Relaxed structures: P6422 TaSi2(10-11) on P63mc AlN(10-10)

2 cells of TaSi2(10-11) on 5 of AlN(10-10), with [1-210] along [0001]; the film is strained by +4.3% and +0.1% in the plane and −0.6% along its normal. The learned potential PET-MAD placed the film on the substrate, for up to three pairs of terminations. DFT then relaxed up to 6 Å on each side of the interface, with the rest of the substrate held and the rest of the film rigid, and the same atoms of each slab alone.

The interface (70 Al, 70 N, 48 Si and 24 Ta atoms), relaxed in r2SCAN+rVV10:
212
Lattice="0 4.9718 0 -15.5079 0 0 0 0 44.8" pbc="T T F"
N -12.408 3.088 6.662
N -9.306 3.088 6.662
N -6.205 3.088 6.662
N -3.103 3.088 6.662
N -0.002 3.088 6.662
Al -12.409 4.838 6.858
Al -9.308 4.838 6.858
Al -6.206 4.838 6.858
Al -3.104 4.838 6.858
Al -0.003 4.838 6.858
Al -13.958 2.504 7.428
Al -10.856 2.504 7.428
Al -7.755 2.504 7.428
Al -4.653 2.504 7.428
Al -1.552 2.504 7.428
N -13.96 0.605 7.491
N -10.858 0.605 7.491
N -7.757 0.605 7.491
N -4.655 0.605 7.491
N -1.553 0.605 7.491
N -13.958 3.065 9.301
N -10.857 3.065 9.301
N -7.755 3.065 9.301
N -4.654 3.065 9.301
N -1.552 3.065 9.301
Al -13.958 4.949 9.337
Al -10.857 4.949 9.337
Al -7.755 4.949 9.337
Al -4.654 4.949 9.337
Al -1.552 4.949 9.337
N -12.408 0.586 10.188
N -9.306 0.586 10.188
N -6.205 0.586 10.188
N -3.103 0.586 10.188
N -0.002 0.586 10.188
Al -12.407 2.49 10.184
Al -9.306 2.49 10.184
Al -6.204 2.49 10.184
Al -3.103 2.49 10.184
Al -0.001 2.49 10.184
N -12.406 3.066 11.982
N -9.305 3.066 11.982
N -6.203 3.066 11.982
N -3.102 3.066 11.982
N 0 3.066 11.982
Al -12.406 4.963 11.982
Al -9.305 4.963 11.982
Al -6.203 4.963 11.982
Al -3.102 4.963 11.982
Al 0 4.963 11.982
N -13.957 0.58 12.877
N -10.855 0.58 12.877
N -7.754 0.58 12.877
N -4.652 0.58 12.877
N -1.551 0.58 12.877
Al -13.957 2.478 12.877
Al -10.855 2.478 12.877
Al -7.754 2.478 12.877
Al -4.652 2.478 12.877
Al -1.551 2.478 12.877
N -13.957 3.066 14.668
N -10.855 3.066 14.668
N -7.754 3.066 14.668
N -4.652 3.066 14.668
N -1.551 3.066 14.668
Al -13.957 4.963 14.668
Al -10.855 4.963 14.668
Al -7.754 4.963 14.668
Al -4.652 4.963 14.668
Al -1.551 4.963 14.668
N -12.406 0.58 15.563
N -9.305 0.58 15.563
N -6.203 0.58 15.563
N -3.102 0.58 15.563
N 0 0.58 15.563
Al -12.406 2.478 15.563
Al -9.305 2.478 15.563
Al -6.203 2.478 15.563
Al -3.102 2.478 15.563
Al 0 2.478 15.563
N -12.406 3.066 17.354
N -9.305 3.066 17.354
N -6.203 3.066 17.354
N -3.102 3.066 17.354
N 0 3.066 17.354
Al -12.406 4.963 17.354
Al -9.305 4.963 17.354
Al -6.203 4.963 17.354
Al -3.102 4.963 17.354
Al 0 4.963 17.354
N -13.957 0.58 18.249
N -10.855 0.58 18.249
N -7.754 0.58 18.249
N -4.652 0.58 18.249
N -1.551 0.58 18.249
Al -13.957 2.478 18.249
Al -10.855 2.478 18.249
Al -7.754 2.478 18.249
Al -4.652 2.478 18.249
Al -1.551 2.478 18.249
Al -1.554 0 20.037
N -13.949 3.081 20.043
N -10.842 3.067 20.032
N -7.733 3.056 20.035
N -4.662 3.061 20.032
N -1.561 3.075 20.038
Al -4.665 4.952 20.029
Al -13.943 0.014 20.063
Al -10.849 4.968 20.066
Al -7.755 4.953 20.052
N -3.121 0.583 20.912
N -0.013 0.607 20.921
Al -12.387 2.492 20.926
Al -9.285 2.458 20.911
Al -3.119 2.473 20.914
Al -0.003 2.497 20.915
N -12.393 0.596 20.98
N -9.293 0.565 20.963
N -6.195 0.562 20.952
Al -6.196 2.46 20.951
Al -15.496 0.064 22.738
N -9.255 3.045 22.674
N -6.163 3.036 22.749
N -12.355 3.126 22.714
N -3.152 3.083 22.695
N -0.004 3.151 22.7
Al -6.194 4.932 22.742
Al -3.141 4.954 22.681
Al -9.282 4.945 22.799
Al -12.402 0.05 22.851
N -1.612 0.679 23.499
Al -10.815 2.429 23.539
Al -13.913 2.52 23.498
N -14.007 0.688 23.587
Al -1.581 2.611 23.572
N -4.63 0.533 23.667
N -10.814 0.59 23.696
N -7.702 0.569 23.656
Al -7.722 2.463 23.686
Al -4.637 2.456 23.737
Si -1.872 0.715 25.267
Si -4.882 4.867 25.405
Si -9.632 3.442 25.517
Ta -7.478 4.696 25.639
Ta -15.23 2.116 25.862
Si -12.737 2.211 25.945
Ta -10.515 0.98 26.099
Ta -2.642 3.294 26.28
Si -8.137 2.118 26.749
Ta -5.585 2.323 26.699
Si -0.416 4.599 26.746
Ta -13.4 4.686 26.896
Si -3.466 0.902 27.181
Si -11.185 3.499 27.363
Si -8.959 4.687 27.915
Si -1.227 2.071 28.007
Si -6.368 4.65 27.959
Si -14.162 2.063 28.126
Si -11.922 0.982 28.602
Si -4.224 3.432 28.578
Si -7.085 2.315 29.048
Ta -1.975 4.646 29.047
Ta -9.695 2.226 29.107
Si -14.856 4.729 29.116
Ta -4.921 0.959 29.698
Ta -12.641 3.468 29.716
Ta -0.101 2.187 30.318
Si -2.716 2.271 30.294
Ta -7.833 4.705 30.265
Si -10.428 4.757 30.306
Si -13.356 0.958 30.8
Si -5.602 3.444 30.8
Si -11.16 2.126 31.406
Si -3.406 4.612 31.406
Si -8.601 2.128 31.458
Si -0.847 4.614 31.458
Si -6.395 0.957 32.059
Si -14.149 3.443 32.059
Ta -4.162 2.197 32.578
Si -1.55 2.265 32.57
Ta -11.916 4.683 32.578
Si -9.304 4.751 32.57
Ta -14.852 0.957 33.165
Ta -7.098 3.443 33.165
Ta -10.037 2.184 33.739
Si -12.638 2.269 33.737
Ta -2.283 4.67 33.739
Si -4.884 4.755 33.737
Si -7.838 0.967 34.27
Si -0.084 3.453 34.27
Si -5.616 2.116 34.881
Si -3.061 2.096 34.93
Si -13.37 4.602 34.881
Si -10.815 4.582 34.93
Si -0.847 0.918 35.548
Si -8.601 3.404 35.548
Ta -14.117 2.179 35.919
Ta -6.363 4.665 35.919
Si -11.52 2.216 36.067
Si -3.766 4.702 36.067
Ta -9.282 0.928 36.606
Ta -1.528 3.414 36.606
Si -7.097 2.241 37.246
Ta -4.505 2.195 37.2
Si -14.851 4.727 37.246
Ta -12.258 4.681 37.2
Si -2.22 0.963 37.689
Si -9.973 3.449 37.689
Si -15.366 2.178 38.252
Si -12.905 2.201 38.252
Si -7.612 4.663 38.252
Si -5.152 4.686 38.252

The strained slab of P6422 TaSi2(10-11) alone (48 Si and 24 Ta atoms), relaxed in r2SCAN+rVV10:
72
Lattice="0 4.9718 0 -15.5079 0 0 0 0 26.88" pbc="T T F"
Si -1.967 1.008 6.892
Si -9.721 3.494 6.892
Si -12.67 2.117 7.462
Ta -15.226 2.248 7.489
Si -4.916 4.603 7.462
Ta -7.473 4.734 7.489
Ta -10.367 0.965 8.047
Ta -2.614 3.45 8.047
Si -8.165 2.286 8.323
Si -0.411 4.771 8.323
Ta -5.605 2.171 8.556
Ta -13.358 4.658 8.556
Si -3.343 0.984 8.931
Si -11.097 3.47 8.931
Si -1.144 2.091 9.679
Si -8.898 4.577 9.679
Si -14.109 2.116 9.754
Si -6.355 4.602 9.754
Si -11.923 0.931 10.317
Si -4.169 3.417 10.317
Ta -9.68 2.174 10.772
Si -7.065 2.271 10.783
Ta -1.926 4.659 10.772
Si -14.819 4.757 10.783
Ta -4.864 0.962 11.433
Ta -12.618 3.448 11.433
Ta -0.046 2.192 12.02
Si -2.654 2.255 12.017
Si -10.408 4.741 12.017
Ta -7.801 4.678 12.02
Si -13.316 0.947 12.519
Si -5.562 3.433 12.519
Si -11.121 2.115 13.125
Si -3.367 4.601 13.125
Si -8.562 2.117 13.177
Si -0.808 4.603 13.177
Si -6.356 0.946 13.777
Si -14.11 3.432 13.777
Ta -4.123 2.186 14.297
Si -1.511 2.254 14.289
Ta -11.877 4.671 14.297
Si -9.264 4.74 14.289
Ta -14.813 0.946 14.884
Ta -7.059 3.432 14.884
Ta -9.998 2.173 15.458
Si -12.599 2.258 15.457
Si -4.845 4.744 15.457
Ta -2.244 4.659 15.458
Si -7.799 0.955 15.989
Si -0.045 3.441 15.989
Si -5.577 2.105 16.6
Si -3.022 2.085 16.649
Si -13.331 4.59 16.6
Si -10.776 4.571 16.649
Si -0.808 0.907 17.267
Si -8.562 3.393 17.267
Ta -14.078 2.168 17.638
Ta -6.324 4.654 17.638
Si -11.48 2.205 17.786
Si -3.727 4.691 17.786
Ta -9.243 0.917 18.325
Ta -1.489 3.403 18.325
Ta -4.465 2.184 18.919
Ta -12.219 4.67 18.919
Si -7.058 2.23 18.965
Si -14.812 4.716 18.965
Si -2.18 0.952 19.408
Si -9.934 3.438 19.408
Si -15.327 2.166 19.971
Si -12.866 2.189 19.971
Si -7.573 4.652 19.971
Si -5.112 4.675 19.971

The interface (70 Al, 70 N, 48 Si and 24 Ta atoms), relaxed in r2SCAN+rVV10:
212
Lattice="0 4.9718 0 -15.5079 0 0 0 0 46.08" pbc="T T F"
N -12.408 3.088 7.091
N -9.306 3.088 7.091
N -6.205 3.088 7.091
N -3.103 3.088 7.091
N -0.002 3.088 7.091
Al -12.409 4.838 7.287
Al -9.308 4.838 7.287
Al -6.206 4.838 7.287
Al -3.104 4.838 7.287
Al -0.003 4.838 7.287
N -13.96 0.605 7.92
N -10.858 0.605 7.92
N -7.757 0.605 7.92
N -4.655 0.605 7.92
N -1.553 0.605 7.92
Al -13.958 2.504 7.857
Al -10.856 2.504 7.857
Al -7.755 2.504 7.857
Al -4.653 2.504 7.857
Al -1.552 2.504 7.857
N -13.958 3.065 9.73
N -10.857 3.065 9.73
N -7.755 3.065 9.73
N -4.654 3.065 9.73
N -1.552 3.065 9.73
Al -13.958 4.949 9.766
Al -10.857 4.949 9.766
Al -7.755 4.949 9.766
Al -4.654 4.949 9.766
Al -1.552 4.949 9.766
N -12.408 0.586 10.616
N -9.306 0.586 10.616
N -6.205 0.586 10.616
N -3.103 0.586 10.616
N -0.002 0.586 10.616
Al -12.407 2.49 10.613
Al -9.306 2.49 10.613
Al -6.204 2.49 10.613
Al -3.103 2.49 10.613
Al -0.001 2.49 10.613
N -12.406 3.066 12.411
N -9.305 3.066 12.411
N -6.203 3.066 12.411
N -3.102 3.066 12.411
N 0 3.066 12.411
Al -12.406 4.963 12.411
Al -9.305 4.963 12.411
Al -6.203 4.963 12.411
Al -3.102 4.963 12.411
Al 0 4.963 12.411
N -13.957 0.58 13.306
N -10.855 0.58 13.306
N -7.754 0.58 13.306
N -4.652 0.58 13.306
N -1.551 0.58 13.306
Al -13.957 2.478 13.306
Al -10.855 2.478 13.306
Al -7.754 2.478 13.306
Al -4.652 2.478 13.306
Al -1.551 2.478 13.306
N -13.957 3.066 15.097
N -10.855 3.066 15.097
N -7.754 3.066 15.097
N -4.652 3.066 15.097
N -1.551 3.066 15.097
Al -13.957 4.963 15.097
Al -10.855 4.963 15.097
Al -7.754 4.963 15.097
Al -4.652 4.963 15.097
Al -1.551 4.963 15.097
N -12.406 0.58 15.992
N -9.305 0.58 15.992
N -6.203 0.58 15.992
N -3.102 0.58 15.992
N 0 0.58 15.992
Al -12.406 2.478 15.992
Al -9.305 2.478 15.992
Al -6.203 2.478 15.992
Al -3.102 2.478 15.992
Al 0 2.478 15.992
N -12.406 3.066 17.783
N -9.305 3.066 17.783
N -6.203 3.066 17.783
N -3.102 3.066 17.783
N 0 3.066 17.783
Al -12.406 4.963 17.783
Al -9.305 4.963 17.783
Al -6.203 4.963 17.783
Al -3.102 4.963 17.783
Al 0 4.963 17.783
N -13.957 0.58 18.678
N -10.855 0.58 18.678
N -7.754 0.58 18.678
N -4.652 0.58 18.678
N -1.551 0.58 18.678
Al -13.957 2.478 18.678
Al -10.855 2.478 18.678
Al -7.754 2.478 18.678
Al -4.652 2.478 18.678
Al -1.551 2.478 18.678
Al -1.549 0.012 20.481
N -13.946 3.061 20.479
N -10.846 3.052 20.478
N -7.784 3.056 20.472
N -4.639 3.074 20.463
N -1.563 3.086 20.465
Al -10.863 4.949 20.469
Al -13.95 4.963 20.478
Al -7.78 4.953 20.46
Al -4.629 4.97 20.462
N -6.202 0.582 21.279
Al -6.209 2.466 21.316
Al -0.017 2.495 21.344
N -15.502 0.6 21.371
N -12.401 0.557 21.388
N -9.332 0.556 21.381
N -3.087 0.611 21.403
Al -12.38 2.453 21.369
Al -9.314 2.455 21.421
Al -3.103 2.512 21.396
Al -6.213 4.932 23.019
N -6.219 3.066 23.068
N -0.015 3.119 23.115
Al -15.465 0.028 23.174
Al -3.077 0.061 23.218
N -12.356 3.026 23.175
N -3.12 3.146 23.199
Al -12.397 4.909 23.194
Al -9.361 4.918 23.174
N -9.328 3.034 23.255
N -7.764 0.566 23.853
Al -13.935 2.399 23.897
N -4.693 0.605 23.953
N -13.915 0.537 24.054
N -10.877 0.535 24.12
N -1.497 0.754 24.086
Al -7.707 2.48 24.122
Al -4.725 2.533 24.096
Al -1.564 2.671 24.123
Al -10.864 2.446 24.224
Si -7.597 0.198 25.592
Si -5.223 0.264 25.632
Si -1.05 0.837 25.847
Si -11.163 0.364 25.969
Si -14.748 2.877 26.023
Ta -13.825 0.358 26.329
Ta -6.19 2.697 26.61
Si -3.635 2.761 26.626
Ta -1.317 3.695 27.204
Ta -9.074 1.423 27.279
Ta -11.951 2.561 27.467
Si -6.847 0.103 27.889
Ta -4.265 0.143 27.889
Si -14.506 2.213 28.101
Si -9.771 3.887 28.103
Si -2.036 1.287 28.168
Si -12.7 0.086 28.718
Si -15.307 0.08 28.809
Si -5.024 2.675 28.928
Si -7.615 2.786 28.854
Si -10.662 1.408 29.464
Si -2.835 3.804 29.58
Ta -8.395 0.177 30.008
Ta -0.603 2.541 30.026
Si -5.748 0.085 30.086
Si -13.44 2.597 30.143
Ta -11.274 3.884 30.596
Ta -3.514 1.354 30.657
Ta -14.22 0.122 31.209
Si -1.322 0.053 31.216
Si -9.076 2.539 31.216
Ta -6.466 2.608 31.209
Si -11.988 1.36 31.724
Si -4.234 3.846 31.724
Si -9.792 0.192 32.33
Si -2.038 2.678 32.33
Si -7.233 0.19 32.382
Si -14.987 2.676 32.382
Si -5.027 1.361 32.982
Si -12.781 3.847 32.982
Ta -2.794 0.121 33.501
Si -0.182 0.053 33.494
Si -7.936 2.539 33.494
Ta -10.548 2.607 33.501
Ta -13.491 1.363 34.077
Ta -5.737 3.849 34.077
Si -11.301 0.053 34.628
Si -3.547 2.539 34.628
Ta -8.633 0.113 34.661
Ta -0.879 2.599 34.661
Si -6.438 1.392 35.208
Si -14.191 3.878 35.208
Si -4.232 0.195 35.777
Si -1.66 0.2 35.823
Si -11.986 2.681 35.777
Si -9.414 2.686 35.823
Si -14.964 1.373 36.527
Si -7.21 3.859 36.527
Si -10.11 0.011 36.756
Si -2.356 2.497 36.756
Ta -12.701 0.148 36.949
Ta -4.947 2.634 36.949
Ta -7.988 1.382 37.546
Ta -0.234 3.868 37.546
Si -5.671 0.234 38.028
Si -13.425 2.72 38.028
Ta -3.086 0.126 38.069
Ta -10.84 2.612 38.069
Si -0.797 1.414 38.674
Si -8.551 3.899 38.674
Si -10.703 0.157 39.024
Si -2.949 2.643 39.024

The strained slab of P6422 TaSi2(10-11) alone (48 Si and 24 Ta atoms), relaxed in r2SCAN+rVV10:
72
Lattice="0 4.9718 0 -15.5079 0 0 0 0 26.88" pbc="T T F"
Si -6.329 0.055 6.686
Si -14.08 2.54 6.686
Si -0.745 1.318 7.157
Si -8.501 3.803 7.156
Ta -13.961 0.002 7.696
Si -11.383 0.186 7.723
Ta -6.207 2.488 7.696
Si -3.63 2.672 7.724
Ta -9.084 1.291 8.264
Ta -1.331 3.777 8.265
Ta -4.368 0.114 8.81
Ta -12.121 2.599 8.81
Si -14.723 2.412 8.96
Si -6.969 4.897 8.961
Si -2.112 1.29 9.25
Si -9.866 3.775 9.251
Si -15.389 0.144 9.931
Si -7.635 2.63 9.932
Si -12.835 0.139 10.002
Si -5.081 2.624 10.002
Si -10.654 1.332 10.578
Si -2.9 3.818 10.578
Ta -8.437 0.049 11.109
Si -5.784 0.017 11.138
Si -13.538 2.503 11.138
Ta -0.683 2.535 11.109
Ta -3.588 1.311 11.703
Ta -11.342 3.796 11.703
Si -1.39 0.003 12.304
Ta -14.288 0.072 12.296
Si -9.144 2.489 12.304
Ta -6.534 2.558 12.296
Si -12.056 1.31 12.811
Si -4.302 3.796 12.811
Si -9.86 0.141 13.417
Si -2.107 2.627 13.417
Si -7.301 0.139 13.469
Si -15.055 2.625 13.469
Si -5.095 1.31 14.07
Si -12.849 3.796 14.07
Si -0.25 0.002 14.581
Ta -2.862 0.071 14.589
Si -8.004 2.488 14.581
Ta -10.616 2.557 14.589
Ta -13.559 1.312 15.165
Ta -5.805 3.798 15.165
Si -11.369 0.003 15.716
Ta -8.701 0.063 15.749
Si -3.615 2.489 15.716
Ta -0.947 2.549 15.749
Si -6.505 1.342 16.296
Si -14.259 3.828 16.296
Si -4.3 0.144 16.864
Si -1.728 0.149 16.91
Si -12.054 2.63 16.864
Si -9.482 2.635 16.91
Si -15.032 1.322 17.615
Si -7.278 3.808 17.615
Si -2.424 2.447 17.843
Si -10.178 4.933 17.843
Ta -12.769 0.098 18.036
Ta -5.015 2.583 18.036
Ta -8.056 1.332 18.633
Ta -0.302 3.817 18.633
Si -5.739 0.183 19.116
Si -13.493 2.669 19.116
Ta -3.154 0.075 19.156
Ta -10.908 2.561 19.156
Si -0.865 1.363 19.761
Si -8.619 3.849 19.761
Si -10.771 0.106 20.112
Si -3.017 2.592 20.112

The interface (70 Al, 70 N, 48 Si and 24 Ta atoms), relaxed in r2SCAN+rVV10:
212
Lattice="0 4.9718 0 -15.5079 0 0 0 0 44.8" pbc="T T F"
N -12.408 3.088 6.542
N -9.306 3.088 6.542
N -6.205 3.088 6.542
N -3.103 3.088 6.542
N -0.002 3.088 6.542
Al -12.409 4.838 6.738
Al -9.308 4.838 6.738
Al -6.206 4.838 6.738
Al -3.104 4.838 6.738
Al -0.003 4.838 6.738
Al -13.958 2.504 7.308
Al -10.856 2.504 7.308
Al -7.755 2.504 7.308
Al -4.653 2.504 7.308
Al -1.552 2.504 7.308
N -13.96 0.605 7.371
N -10.858 0.605 7.371
N -7.757 0.605 7.371
N -4.655 0.605 7.371
N -1.553 0.605 7.371
N -13.958 3.065 9.181
N -10.857 3.065 9.181
N -7.755 3.065 9.181
N -4.654 3.065 9.181
N -1.552 3.065 9.181
Al -13.958 4.949 9.217
Al -10.857 4.949 9.217
Al -7.755 4.949 9.217
Al -4.654 4.949 9.217
Al -1.552 4.949 9.217
N -12.408 0.586 10.068
N -9.306 0.586 10.068
N -6.205 0.586 10.068
N -3.103 0.586 10.068
N -0.002 0.586 10.068
Al -12.407 2.49 10.064
Al -9.306 2.49 10.064
Al -6.204 2.49 10.064
Al -3.103 2.49 10.064
Al -0.001 2.49 10.064
N -12.406 3.066 11.862
N -9.305 3.066 11.862
N -6.203 3.066 11.862
N -3.102 3.066 11.862
N 0 3.066 11.862
Al -12.406 4.963 11.862
Al -9.305 4.963 11.862
Al -6.203 4.963 11.862
Al -3.102 4.963 11.862
Al 0 4.963 11.862
N -13.957 0.58 12.757
N -10.855 0.58 12.757
N -7.754 0.58 12.757
N -4.652 0.58 12.757
N -1.551 0.58 12.757
Al -13.957 2.478 12.757
Al -10.855 2.478 12.757
Al -7.754 2.478 12.757
Al -4.652 2.478 12.757
Al -1.551 2.478 12.757
N -13.957 3.066 14.548
N -10.855 3.066 14.548
N -7.754 3.066 14.548
N -4.652 3.066 14.548
N -1.551 3.066 14.548
Al -13.957 4.963 14.548
Al -10.855 4.963 14.548
Al -7.754 4.963 14.548
Al -4.652 4.963 14.548
Al -1.551 4.963 14.548
N -12.406 0.58 15.444
N -9.305 0.58 15.444
N -6.203 0.58 15.444
N -3.102 0.58 15.444
N 0 0.58 15.444
Al -12.406 2.478 15.444
Al -9.305 2.478 15.444
Al -6.203 2.478 15.444
Al -3.102 2.478 15.444
Al 0 2.478 15.444
N -12.406 3.066 17.234
N -9.305 3.066 17.234
N -6.203 3.066 17.234
N -3.102 3.066 17.234
N 0 3.066 17.234
Al -12.406 4.963 17.234
Al -9.305 4.963 17.234
Al -6.203 4.963 17.234
Al -3.102 4.963 17.234
Al 0 4.963 17.234
N -13.957 0.58 18.13
N -10.855 0.58 18.13
N -7.754 0.58 18.13
N -4.652 0.58 18.13
N -1.551 0.58 18.13
Al -13.957 2.478 18.13
Al -10.855 2.478 18.13
Al -7.754 2.478 18.13
Al -4.652 2.478 18.13
Al -1.551 2.478 18.13
N -13.988 3.064 19.916
N -10.846 3.066 19.913
N -7.745 3.066 19.908
N -4.653 3.062 19.929
N -1.555 3.06 19.935
Al -13.97 4.965 19.947
Al -10.86 4.964 19.928
Al -7.761 4.958 19.91
Al -4.653 4.956 19.905
Al -1.539 4.96 19.933
N -12.405 0.582 20.815
N -9.297 0.581 20.818
N -6.205 0.577 20.784
N -3.108 0.577 20.794
Al -12.423 2.471 20.771
Al -9.286 2.476 20.799
Al -6.209 2.469 20.819
Al -3.103 2.47 20.834
N -0.014 0.57 20.881
Al -0.012 2.472 20.861
N -12.444 3.088 22.516
Al -6.207 4.94 22.543
N -9.257 3.085 22.581
N -6.229 3.065 22.609
N -3.112 3.067 22.64
Al -3.135 4.937 22.553
Al -12.435 4.971 22.646
Al -9.296 4.968 22.615
N -0.027 3.062 22.678
Al -15.487 4.952 22.724
N -4.659 0.6 23.404
Al -10.881 2.526 23.352
N -13.939 0.57 23.528
N -7.722 0.576 23.469
N -1.659 0.571 23.503
N -10.829 0.655 23.465
Al -13.95 2.413 23.531
Al -7.756 2.503 23.618
Al -4.685 2.527 23.59
Al -1.566 2.503 23.603
Si -4.992 0.329 25.149
Si -7.367 0.334 25.231
Si -10.764 0.578 25.335
Si -2.025 0.564 25.264
Si -12.514 3.042 25.467
Si -10.11 3.276 25.58
Si -0.015 1.831 25.901
Ta -13.344 0.533 26.149
Si -3.047 2.734 26.091
Ta -5.643 2.862 26.253
Ta -8.606 1.704 26.933
Ta -0.79 4.142 26.962
Ta -3.746 0.397 27.37
Si -6.361 0.356 27.526
Si -14.054 2.966 27.491
Ta -11.487 2.924 27.714
Si -1.546 1.697 27.935
Si -9.247 4.255 27.932
Si -14.772 0.581 28.533
Si -7.111 3.038 28.53
Si -12.219 0.507 28.555
Si -4.512 2.962 28.563
Si -2.343 4.153 29.215
Si -10.017 1.617 29.264
Si -5.192 0.36 29.724
Ta -0.09 2.952 29.733
Ta -7.796 0.447 29.779
Si -13.006 2.861 29.808
Ta -3.022 1.693 30.327
Ta -10.769 4.15 30.346
Ta -13.707 0.433 30.931
Si -0.809 0.364 30.939
Si -8.563 2.85 30.939
Ta -5.953 2.919 30.931
Si -11.474 1.671 31.446
Si -3.72 4.157 31.446
Si -9.279 0.503 32.052
Si -6.72 0.501 32.104
Si -14.474 2.987 32.104
Si -1.525 2.989 32.052
Si -4.514 1.672 32.705
Si -12.268 4.158 32.705
Si -15.188 0.37 33.195
Ta -2.282 0.432 33.178
Ta -10.036 2.918 33.178
Si -7.435 2.856 33.195
Ta -12.985 1.66 33.78
Ta -5.231 4.146 33.78
Si -10.752 0.362 34.415
Ta -8.145 0.441 34.4
Si -2.998 2.848 34.415
Ta -0.391 2.927 34.4
Si -5.936 1.693 34.882
Si -13.69 4.178 34.882
Si -3.742 0.495 35.448
Si -11.496 2.981 35.448
Si -1.176 0.507 35.504
Si -8.93 2.993 35.504
Si -14.494 1.67 36.256
Si -6.74 4.156 36.256
Ta -12.232 0.437 36.627
Ta -4.478 2.923 36.627
Si -9.715 0.379 37.031
Si -1.961 2.865 37.031
Ta -7.475 1.653 37.166
Ta -15.229 4.139 37.166
Ta -2.627 0.363 37.687
Si -5.17 0.533 37.736
Ta -10.38 2.849 37.687
Si -12.924 3.019 37.736
Si -0.409 1.556 38.306
Si -8.163 4.042 38.306

The strained slab of P6422 TaSi2(10-11) alone (48 Si and 24 Ta atoms), relaxed in r2SCAN+rVV10:
72
Lattice="0 4.9718 0 -15.5079 0 0 0 0 26.88" pbc="T T F"
Si -10.756 2.058 6.764
Si -3.002 4.544 6.764
Si -5.212 0.408 6.901
Si -12.966 2.894 6.901
Si -0.054 1.686 7.516
Si -7.808 4.172 7.516
Ta -13.353 0.399 8.021
Ta -5.599 2.885 8.021
Si -10.825 0.246 8.205
Si -3.071 2.732 8.205
Ta -8.621 1.622 8.585
Ta -0.867 4.107 8.585
Si -6.388 0.369 9.159
Si -14.141 2.855 9.159
Ta -3.788 0.387 9.26
Ta -11.542 2.873 9.26
Si -1.497 1.582 9.633
Si -9.251 4.068 9.633
Si -14.829 0.459 10.268
Si -7.075 2.945 10.268
Si -12.29 0.47 10.378
Si -4.536 2.956 10.378
Si -10.086 1.614 10.968
Si -2.333 4.1 10.968
Si -5.251 0.303 11.477
Ta -7.861 0.37 11.461
Si -13.005 2.789 11.477
Ta -0.107 2.856 11.461
Ta -3.04 1.614 12.075
Ta -10.794 4.1 12.075
Si -0.838 0.302 12.674
Ta -13.737 0.371 12.667
Si -8.592 2.788 12.674
Ta -5.983 2.857 12.667
Si -11.504 1.609 13.181
Si -3.75 4.095 13.181
Si -9.309 0.441 13.787
Si -6.75 0.439 13.839
Si -14.504 2.925 13.839
Si -1.555 2.927 13.787
Si -4.544 1.61 14.44
Si -12.298 4.096 14.44
Si -15.218 0.308 14.93
Ta -2.311 0.37 14.913
Si -7.464 2.794 14.93
Ta -10.065 2.856 14.913
Ta -13.015 1.598 15.515
Ta -5.261 4.084 15.515
Si -10.781 0.3 16.15
Ta -8.175 0.379 16.135
Si -3.027 2.786 16.15
Ta -0.421 2.865 16.135
Si -5.966 1.631 16.617
Si -13.72 4.116 16.617
Si -3.772 0.433 17.183
Si -1.206 0.445 17.239
Si -11.526 2.919 17.183
Si -8.96 2.931 17.239
Si -14.524 1.608 17.991
Si -6.77 4.094 17.991
Ta -12.261 0.374 18.363
Ta -4.508 2.86 18.363
Si -9.745 0.317 18.767
Si -1.991 2.803 18.767
Ta -7.504 1.591 18.901
Ta -15.258 4.077 18.901
Ta -2.656 0.301 19.423
Ta -10.41 2.787 19.423
Si -5.199 0.471 19.472
Si -12.953 2.957 19.472
Si -0.439 1.494 20.041
Si -8.193 3.98 20.041
